Relaxed structures from a DFT study of SiH2(NHtBu)2 adsorbed on α-cristobalite SiO2(101) with 4.9 Si-CH3 per nm²

They can include metastable forms and reference structures, such as a clean host or a free molecule. Learned potentials proposed many of the starting structures, and made any amorphous part.

A slab (C16H54N2O56Si33), relaxed in r2SCAN+rVV10 with the first 40 atoms held:
161
Lattice="12.8567 0 0 -2.0524 12.6918 0 0 0 33" pbc="T T F"
H 7.08 2.814 5
H 3.353 5.987 5
H -0.375 9.16 5
H 8.755 12.333 5
H 1.73 0.184 5.474
H 10.859 3.357 5.474
H 7.132 6.53 5.474
H 3.405 9.703 5.474
O 5.86 1.102 6.332
O 2.133 4.275 6.332
O 11.262 7.448 6.332
O 7.535 10.621 6.332
Si 6.589 2.542 6.355
Si 2.862 5.715 6.355
Si -0.866 8.888 6.355
Si 8.264 12.061 6.355
Si 2.254 0.294 6.843
O 9.267 0.518 6.773
Si 11.383 3.467 6.843
O 5.539 3.691 6.773
Si 7.656 6.64 6.843
O 1.812 6.864 6.773
Si 3.929 9.813 6.843
O 10.941 10.037 6.773
O 0 2.816 6.898
O 9.129 5.989 6.898
O 5.402 9.162 6.898
O 1.675 12.335 6.898
Si 5.232 0.017 7.345
O 2.383 1.84 7.29
Si 1.505 3.19 7.345
O 11.512 5.013 7.29
Si 10.634 6.363 7.345
O 7.785 8.186 7.29
Si 6.907 9.536 7.345
O 4.058 11.358 7.29
O 7.806 2.577 7.414
O 4.078 5.75 7.414
O 0.351 8.923 7.414
O 9.48 12.096 7.414
Si 9.102 1.718 7.843
Si 5.374 4.893 7.84
Si 1.649 8.066 7.84
Si 10.777 11.239 7.845
O 10.408 2.671 7.866
O 6.681 5.844 7.866
O 2.954 9.018 7.865
O -0.773 12.19 7.865
O 5.276 0.633 8.84
O 1.547 3.828 8.835
O 10.689 6.972 8.841
O 6.962 10.142 8.845
O 8.883 1.119 9.324
O 5.146 4.293 9.317
O 1.435 7.464 9.318
O 10.564 10.662 9.336
Si 4.756 0.352 10.34
O 0.3 2.066 10.284
Si 1.018 3.513 10.327
Si 10.147 6.695 10.333
Si 6.43 9.87 10.344
O 9.389 5.271 10.357
O 5.665 8.449 10.367
O 1.965 11.609 10.367
O 9.116 7.866 10.737
O 11.008 0.6 10.807
Si 9.54 1.267 10.79
O 3.713 1.503 10.775
O 7.267 3.752 10.789
Si 5.805 4.437 10.782
O -0.037 4.642 10.805
O 3.553 6.931 10.815
Si 2.086 7.603 10.787
O -0.177 10.126 10.823
Si -1.648 10.792 10.811
O 5.404 11.045 10.756
O 9.682 2.818 11.229
O 5.967 5.986 11.222
O 2.227 9.151 11.237
Si 12.499 1.001 11.32
Si 8.748 4.144 11.33
Si 5.04 7.318 11.346
Si 1.317 10.493 11.349
O -1.513 12.336 11.288
O 5.977 0.399 11.402
O 2.227 3.541 11.405
O 11.357 6.716 11.409
O 7.635 9.888 11.427
O 4.843 3.684 11.836
O 1.123 6.831 11.823
O 8.588 0.512 11.856
Si 3.547 2.706 11.854
Si -0.185 5.871 11.862
Si 8.954 9.036 11.855
O 10.254 10.009 11.851
Si 5.231 12.232 11.851
H 11.768 2.634 12.927
C 12.405 1.75 12.998
C 8.618 4.702 13.083
C 4.955 7.88 13.102
C 1.231 11.075 13.097
H 7.848 5.471 13.165
H 4.131 8.585 13.222
H 0.391 11.763 13.205
H 0.519 2.07 13.379
H 5.868 8.376 13.434
H 2.133 11.595 13.42
H 9.546 5.112 13.481
C 8.805 8.295 13.534
C 3.377 2.077 13.577
C -0.352 5.321 13.612
H 7.942 7.633 13.608
H 4.167 10.898 13.624
C 5.026 11.565 13.551
H 11.958 1.078 13.73
H 2.585 1.335 13.671
H 8.314 3.862 13.712
H 9.699 7.7 13.737
H 11.651 4.667 13.783
H 4.767 7.029 13.761
H 1.058 10.231 13.769
H 5.912 10.993 13.828
H 4.314 1.61 13.89
H 0.547 4.783 13.922
H 8.469 11.332 14.018
H 3.164 2.896 14.269
H -0.458 6.195 14.259
H 8.726 9.051 14.316
H 4.905 12.367 14.282
H 9.878 0.944 14.509
H -1.798 12.04 14.516
H 11.204 9.604 14.837
H 10.078 3.248 15.24
N 10.066 0.593 15.441
H 7.806 2.06 15.355
Si 8.256 11.589 15.469
C -1.474 12.207 15.546
H -0.386 12.294 15.542
H 0.151 0.458 15.895
C -1.331 9.741 15.872
H -0.238 9.749 15.896
H 7.09 10.796 15.959
C 10.291 2.873 16.245
H 11.373 2.76 16.339
C 8.075 1.708 16.355
C 10.957 11.048 16.438
H 7.569 0.756 16.527
C 9.594 1.529 16.467
H 11.179 8.886 16.457
N 9.491 10.978 16.485
H 9.949 3.621 16.963
H 7.705 2.434 17.082
H 9.172 10.278 17.141
C 9.944 0.991 17.851
C -1.374 11.265 17.858
H -0.282 11.301 17.869
H 9.456 0.031 18.037
H 11.02 0.848 17.951
H -1.758 12.2 18.269
H -1.691 10.449 18.513
H 9.609 1.693 18.617

A slab (C16H54N2O56Si33), relaxed in r2SCAN+rVV10 with the first 40 atoms held:
161
Lattice="12.8567 0 0 -2.0524 12.6918 0 0 0 33" pbc="T T F"
H 7.08 2.814 5
H 3.353 5.987 5
H -0.375 9.16 5
H 8.755 12.333 5
H 1.73 0.184 5.474
H 10.859 3.357 5.474
H 7.132 6.53 5.474
H 3.405 9.703 5.474
O 5.86 1.102 6.332
O 2.133 4.275 6.332
O 11.262 7.448 6.332
O 7.535 10.621 6.332
Si 6.589 2.542 6.355
Si 2.862 5.715 6.355
Si -0.866 8.888 6.355
Si 8.264 12.061 6.355
Si 2.254 0.294 6.843
O 9.267 0.518 6.773
Si 11.383 3.467 6.843
O 5.539 3.691 6.773
Si 7.656 6.64 6.843
O 1.812 6.864 6.773
Si 3.929 9.813 6.843
O 10.941 10.037 6.773
O 0 2.816 6.898
O 9.129 5.989 6.898
O 5.402 9.162 6.898
O 1.675 12.335 6.898
Si 5.232 0.017 7.345
O 2.383 1.84 7.29
Si 1.505 3.19 7.345
O 11.512 5.013 7.29
Si 10.634 6.363 7.345
O 7.785 8.186 7.29
Si 6.907 9.536 7.345
O 4.058 11.358 7.29
O 7.806 2.577 7.414
O 4.078 5.75 7.414
O 0.351 8.923 7.414
O 9.48 12.096 7.414
Si 9.103 1.719 7.845
Si 5.376 4.893 7.84
Si 1.648 8.066 7.841
Si 10.777 11.239 7.842
O 10.408 2.672 7.865
O 6.68 5.846 7.865
O 2.954 9.018 7.865
O -0.774 12.191 7.865
O 5.273 0.637 8.839
O 1.548 3.808 8.841
O 10.675 6.993 8.836
O 6.961 10.139 8.842
O 8.895 1.13 9.333
O 5.167 4.29 9.319
O 1.434 7.471 9.323
O 10.56 10.645 9.323
Si 4.728 0.378 10.335
O 0.228 2.123 10.345
Si 0.997 3.542 10.333
O 9.36 5.306 10.33
Si 10.126 6.728 10.329
Si 6.41 9.907 10.338
O 5.622 8.5 10.402
O 1.921 11.644 10.362
O 5.406 11.116 10.699
Si 9.525 1.297 10.811
O 3.7 1.55 10.752
Si 5.803 4.462 10.792
O -0.028 4.716 10.753
O 3.534 6.945 10.842
Si 2.073 7.63 10.796
O 9.103 7.899 10.761
O -0.189 10.124 10.829
Si -1.652 10.807 10.794
O 10.982 0.607 10.875
O 7.264 3.777 10.855
O 9.687 2.853 11.227
O 5.964 6.02 11.198
O 2.229 9.184 11.224
O -1.5 12.361 11.218
Si 8.761 4.187 11.339
Si 1.301 10.514 11.347
O 5.934 0.415 11.416
Si 12.486 1.001 11.355
O 2.199 3.565 11.42
O 11.331 6.741 11.411
Si 5.024 7.338 11.363
O 7.615 9.934 11.418
Si 3.532 2.737 11.849
O 4.817 3.729 11.839
Si -0.2 5.905 11.847
O 1.091 6.888 11.841
O 10.235 10.062 11.847
Si 5.204 12.258 11.835
O 8.532 0.578 11.87
Si 8.934 9.091 11.857
C 12.479 1.593 13.103
C 8.738 4.792 13.083
C 4.956 7.84 13.137
C 1.219 11.093 13.096
H 0.388 11.792 13.203
H 0.484 2.223 13.332
H 11.575 2.174 13.304
H 7.814 5.338 13.284
H 9.574 5.457 13.303
H 4.114 8.513 13.305
H 2.127 11.6 13.423
H 5.861 8.347 13.471
H 4.17 10.772 13.474
C 4.995 11.486 13.49
C 3.379 2.088 13.567
H 11.68 4.521 13.646
C -0.38 5.26 13.563
H 8.011 7.652 13.639
C 8.75 8.45 13.573
H 2.573 1.361 13.666
H 12.484 0.74 13.783
H 8.789 3.951 13.776
H 4.808 6.957 13.764
H 1.034 10.252 13.767
H 5.902 10.941 13.761
H 4.313 1.6 13.856
H 0.553 4.788 13.881
H 9.704 8.057 13.932
H 8.372 11.881 13.87
H 8.944 1.251 14.248
H 8.44 9.256 14.244
H 3.197 2.903 14.271
H -0.596 6.075 14.258
H 4.808 12.222 14.272
H 7.263 2.772 14.81
H -1.773 10.965 14.774
N 9.17 0.94 15.183
Si 8.1 12.239 15.295
H -0.817 12.348 15.329
H 6.494 1.358 15.541
C -1.293 11.417 15.647
C 7.157 2.202 15.737
H 9.588 3.548 15.789
H 7.437 11.061 15.918
H -0.507 10.742 15.994
H 11.896 0.831 16.103
C 8.513 1.712 16.247
N 9.478 12.592 16.267
H 9.481 9.821 16.388
H 6.677 2.849 16.474
C 9.386 2.909 16.65
C 10.536 11.693 16.752
H 10.341 2.556 17.044
C 9.923 10.375 17.218
H 5.61 12.657 17.213
H 8.899 3.514 17.419
C 8.295 0.818 17.468
H 0.846 0.644 17.623
H 10.697 9.746 17.663
H 9.248 0.442 17.849
C -1.628 12.376 17.932
H 9.146 10.552 17.963
H 7.811 1.383 18.266
H -0.813 11.76 18.317
H 10.515 12.558 18.737

A slab (C16H54N2O56Si33), relaxed in r2SCAN+rVV10 with the first 40 atoms held:
161
Lattice="12.8567 0 0 -2.0524 12.6918 0 0 0 33" pbc="T T F"
H 7.08 2.814 5
H 3.353 5.987 5
H -0.375 9.16 5
H 8.755 12.333 5
H 1.73 0.184 5.474
H 10.859 3.357 5.474
H 7.132 6.53 5.474
H 3.405 9.703 5.474
O 5.86 1.102 6.332
O 2.133 4.275 6.332
O 11.262 7.448 6.332
O 7.535 10.621 6.332
Si 6.589 2.542 6.355
Si 2.862 5.715 6.355
Si -0.866 8.888 6.355
Si 8.264 12.061 6.355
Si 2.254 0.294 6.843
O 9.267 0.518 6.773
Si 11.383 3.467 6.843
O 5.539 3.691 6.773
Si 7.656 6.64 6.843
O 1.812 6.864 6.773
Si 3.929 9.813 6.843
O 10.941 10.037 6.773
O 0 2.816 6.898
O 9.129 5.989 6.898
O 5.402 9.162 6.898
O 1.675 12.335 6.898
Si 5.232 0.017 7.345
O 2.383 1.84 7.29
Si 1.505 3.19 7.345
O 11.512 5.013 7.29
Si 10.634 6.363 7.345
O 7.785 8.186 7.29
Si 6.907 9.536 7.345
O 4.058 11.358 7.29
O 7.806 2.577 7.414
O 4.078 5.75 7.414
O 0.351 8.923 7.414
O 9.48 12.096 7.414
Si 9.103 1.719 7.846
Si 5.375 4.893 7.84
Si 1.648 8.066 7.842
Si 10.777 11.238 7.842
O 10.408 2.672 7.866
O 6.68 5.845 7.865
O 2.954 9.018 7.865
O -0.774 12.19 7.865
O 5.273 0.631 8.842
O 1.551 3.819 8.836
O 10.68 6.987 8.837
O 6.957 10.145 8.841
O 8.899 1.128 9.334
O 5.159 4.292 9.318
O 1.435 7.473 9.325
O 10.559 10.643 9.323
Si 4.742 0.367 10.342
O 0.256 2.103 10.316
Si 1.007 3.533 10.327
O 9.374 5.294 10.34
Si 10.136 6.718 10.331
Si 6.418 9.898 10.339
O 5.643 8.484 10.392
O 1.944 11.629 10.378
O 5.405 11.092 10.726
Si 9.538 1.289 10.809
O 3.707 1.532 10.763
O 7.268 3.768 10.825
Si 5.806 4.454 10.786
O -0.03 4.69 10.766
O 3.543 6.943 10.832
Si 2.078 7.62 10.797
O 9.109 7.887 10.754
O -0.182 10.118 10.817
Si -1.647 10.795 10.792
O 10.999 0.609 10.864
O 9.689 2.844 11.235
O 5.966 6.008 11.206
O 2.227 9.169 11.244
O -1.494 12.348 11.222
Si 12.505 0.999 11.341
Si 8.757 4.174 11.335
O 5.955 0.414 11.414
O 2.212 3.559 11.41
O 11.344 6.734 11.409
Si 5.032 7.332 11.357
O 7.63 9.929 11.411
Si 1.303 10.503 11.354
O 4.831 3.712 11.838
O 1.105 6.861 11.838
O 10.249 10.04 11.846
Si 5.218 12.253 11.847
O 8.558 0.558 11.87
Si 3.54 2.728 11.85
Si -0.195 5.89 11.851
Si 8.942 9.076 11.853
C 12.519 1.621 13.077
C 8.679 4.764 13.081
C 4.957 7.857 13.125
C 1.197 11.084 13.103
H 7.827 5.434 13.206
H 0.38 11.803 13.19
H 11.587 2.142 13.307
H 0.486 2.313 13.259
H 4.112 8.531 13.276
H 9.577 5.298 13.393
H 5.859 8.373 13.454
H 4.198 10.805 13.539
C 5.012 11.53 13.525
H 2.109 11.572 13.45
C 3.373 2.091 13.571
C -0.379 5.262 13.573
H 7.981 7.622 13.586
C 8.738 8.406 13.554
H 2.555 1.378 13.667
H 11.696 4.506 13.656
H 12.612 0.787 13.776
H 8.536 3.917 13.754
H 4.807 6.985 13.766
H 0.978 10.248 13.772
H 5.928 11.014 13.824
H 4.297 1.59 13.87
H 0.559 4.813 13.907
H 9.68 7.979 13.906
H 8.534 11.733 13.861
H 8.441 9.194 14.248
H 9.139 1.084 14.336
H 3.195 2.911 14.27
H -0.62 6.081 14.255
H 4.809 12.298 14.273
H -1.671 10.585 14.715
H 7.419 2.51 15.044
N 9.438 0.786 15.255
Si 8.425 12.125 15.297
H -0.324 12.609 15.462
H 9.821 3.442 15.578
C 11.023 10.362 15.773
H 10.096 9.793 15.865
H 12.224 0.811 16.043
H 6.835 1.139 15.996
C 7.479 2.02 16.019
H 7.883 10.94 16.027
H -1.02 9.724 16.124
N 9.908 12.53 16.06
C 8.919 1.619 16.346
C 9.783 2.877 16.511
C -0.564 12.382 16.502
C 10.956 11.65 16.598
H 10.804 2.599 16.78
H 7.087 2.712 16.767
H 0.243 11.774 16.915
H 1.454 0.629 17.062
H 9.389 3.532 17.292
C 8.933 0.819 17.648
H 6.259 12.618 17.557
H 9.949 0.508 17.904
H 9.684 10.814 18.14
C 10.654 11.308 18.061
H 8.549 1.427 18.468
H -1.442 10.643 18.48
H 10.622 12.218 18.663

A slab (C16H54N2O56Si33), relaxed in r2SCAN+rVV10 with the first 40 atoms held:
161
Lattice="12.8567 0 0 -2.0524 12.6918 0 0 0 33" pbc="T T F"
H 7.08 2.814 5
H 3.353 5.987 5
H -0.375 9.16 5
H 8.755 12.333 5
H 1.73 0.184 5.474
H 10.859 3.357 5.474
H 7.132 6.53 5.474
H 3.405 9.703 5.474
O 5.86 1.102 6.332
O 2.133 4.275 6.332
O 11.262 7.448 6.332
O 7.535 10.621 6.332
Si 6.589 2.542 6.355
Si 2.862 5.715 6.355
Si -0.866 8.888 6.355
Si 8.264 12.061 6.355
Si 2.254 0.294 6.843
O 9.267 0.518 6.773
Si 11.383 3.467 6.843
O 5.539 3.691 6.773
Si 7.656 6.64 6.843
O 1.812 6.864 6.773
Si 3.929 9.813 6.843
O 10.941 10.037 6.773
O 0 2.816 6.898
O 9.129 5.989 6.898
O 5.402 9.162 6.898
O 1.675 12.335 6.898
Si 5.232 0.017 7.345
O 2.383 1.84 7.29
Si 1.505 3.19 7.345
O 11.512 5.013 7.29
Si 10.634 6.363 7.345
O 7.785 8.186 7.29
Si 6.907 9.536 7.345
O 4.058 11.358 7.29
O 7.806 2.577 7.414
O 4.078 5.75 7.414
O 0.351 8.923 7.414
O 9.48 12.096 7.414
Si 9.102 1.719 7.846
Si 5.374 4.893 7.838
Si 1.648 8.066 7.84
Si 10.778 11.238 7.842
O 10.409 2.671 7.866
O 6.68 5.844 7.866
O 2.954 9.018 7.865
O -0.774 12.191 7.865
O 5.279 0.633 8.842
O 1.551 3.815 8.84
O 10.684 6.987 8.837
O 6.956 10.149 8.842
O 8.892 1.136 9.336
O 5.144 4.287 9.312
O 1.433 7.464 9.319
O 10.567 10.638 9.323
Si 4.763 0.339 10.342
O 0.316 2.057 10.315
Si 1.034 3.503 10.337
O 9.43 5.239 10.319
Si 10.157 6.68 10.33
Si 6.434 9.862 10.34
O 5.681 8.436 10.361
O 1.978 11.593 10.353
O 11.017 0.606 10.815
Si 9.546 1.269 10.806
O 3.717 1.482 10.793
O 7.282 3.752 10.76
Si 5.816 4.427 10.77
O -0.021 4.633 10.806
O 3.56 6.922 10.799
Si 2.092 7.593 10.786
O 9.105 7.819 10.777
O -0.161 10.103 10.808
Si -1.635 10.764 10.793
O 5.401 11.024 10.772
O 5.97 5.976 11.212
O 2.24 9.139 11.243
Si 12.517 0.971 11.328
O 9.676 2.812 11.282
Si 8.756 4.153 11.319
Si 5.045 7.307 11.337
Si 1.328 10.481 11.339
O -1.499 12.308 11.257
O 5.983 0.381 11.408
O 2.249 3.536 11.409
O 11.373 6.71 11.398
O 7.653 9.89 11.405
O 4.868 3.664 11.83
O 1.135 6.819 11.827
O 10.27 9.981 11.833
O 8.598 0.49 11.859
Si 3.566 2.697 11.862
Si -0.175 5.862 11.86
Si 8.957 9.027 11.856
Si 5.237 12.217 11.86
C 12.451 1.629 13.043
H 11.896 2.568 13.037
C 8.581 4.827 13.024
H 7.877 5.66 12.983
C 4.954 7.868 13.092
C 1.244 11.083 13.081
H 4.112 8.552 13.215
H 0.436 11.812 13.168
H 5.855 8.388 13.421
H 2.166 11.567 13.407
H 0.58 1.827 13.464
H 9.515 5.194 13.45
C 3.416 2.091 13.596
C -0.362 5.29 13.601
C 8.765 8.4 13.573
H 4.237 10.832 13.636
C 5.043 11.563 13.57
H 11.927 0.943 13.712
H 2.644 1.331 13.712
H 8.168 4.076 13.699
H 11.628 4.646 13.745
H 7.94 7.696 13.668
H 4.791 7.015 13.754
H 1.03 10.256 13.762
H 4.367 1.652 13.909
H 0.524 4.733 13.911
H 9.679 7.891 13.887
H 5.964 11.066 13.886
H 3.19 2.917 14.274
H -0.467 6.151 14.266
H 8.584 9.226 14.264
H 4.837 12.363 14.285
H 10.009 2.762 14.412
H 10.047 11.559 14.695
H 9.427 0.374 14.777
H -1.107 11.142 14.847
H 7.614 2.031 14.951
C 10.777 11.055 15.333
H 10.509 9.999 15.385
C 10.175 2.863 15.487
H 7.737 10.697 15.575
H 11.239 2.716 15.68
N 9.668 0.485 15.755
H 9.905 3.88 15.78
H 12.624 1.01 16.034
C 7.853 2.109 16.016
H 1.465 0.519 16.183
C 9.342 1.831 16.247
H 7.578 3.113 16.351
C 0.473 0.439 16.637
H 7.242 1.382 16.556
Si 7.954 11.731 16.617
C 10.827 11.667 16.73
H -0.036 10.932 17.167
N 9.496 11.567 17.345
H 0.517 0.889 17.632
C -1.041 10.883 17.59
C 9.659 1.925 17.737
H -1.343 9.837 17.662
H 7.037 11.502 17.766
H 10.713 1.708 17.922
H 9.45 2.934 18.097
H 9.053 1.228 18.318
H 9.527 11.659 18.351
H -0.998 11.299 18.601

The free adsorbate (C8H22N2Si), relaxed in r2SCAN+rVV10:
33
C8H22N2Si
Si -0.416 -0.749 -1.168
H -0.175 -1.108 -2.598
H -1.064 -1.908 -0.509
C 2.732 -0.546 1.437
C 2.056 -1.255 0.263
C 1.453 -2.57 0.746
C 3.092 -1.536 -0.832
N 0.991 -0.376 -0.244
H 3.549 -1.149 1.839
H 3.148 0.413 1.118
H 2.01 -0.357 2.233
H 1.01 -3.135 -0.077
H 2.231 -3.189 1.196
H 0.676 -2.39 1.491
H 3.896 -2.177 -0.462
H 3.537 -0.603 -1.186
H 2.622 -2.031 -1.685
H 1.359 0.546 -0.45
C -2.304 0.534 0.995
C -2.046 1.425 -0.217
C -1.132 2.589 0.188
C -3.373 1.975 -0.742
N -1.424 0.626 -1.281
H -2.968 -0.292 0.733
H -1.369 0.119 1.379
H -2.768 1.113 1.794
H -0.193 2.205 0.592
H -0.906 3.214 -0.679
H -1.603 3.216 0.948
H -4.037 1.158 -1.026
H -3.207 2.604 -1.621
H -3.869 2.584 0.016
H -1.509 1.052 -2.191
